Relaxed crystal structures

Ca3UO6 (P21/c), relaxed in r2SCAN:
{"group": "P2_1/c", "cell": {"a": 5.713, "b": 5.954, "c": 10.013, "beta": 123.97}, "sites": [["Ca", "2a", 0, 0, 0], ["Ca", "4e", 0.224, 0.0541, 0.7409], ["U", "2d", 0.5, 0, 0.5], ["O", "4e", 0.1482, 0.1786, 0.4444], ["O", "4e", 0.2398, 0.7145, 0.4172], ["O", "4e", 0.3979, 0.0705, 0.2677]]}

CaSeO4 (P21/c), relaxed in r2SCAN:
{"group": "P2_1/c", "cell": {"a": 6.691, "b": 7.088, "c": 8.316, "beta": 127.12}, "sites": [["Ca", "4e", 0.1876, 0.149, 0.2788], ["Se", "4e", 0.3107, 0.6621, 0.195], ["O", "4e", 0.1197, 0.6546, 0.607], ["O", "4e", 0.1772, 0.5008, 0.2438], ["O", "4e", 0.3432, 0.6018, 0.0208], ["O", "4e", 0.3993, 0.2095, 0.1131]]}
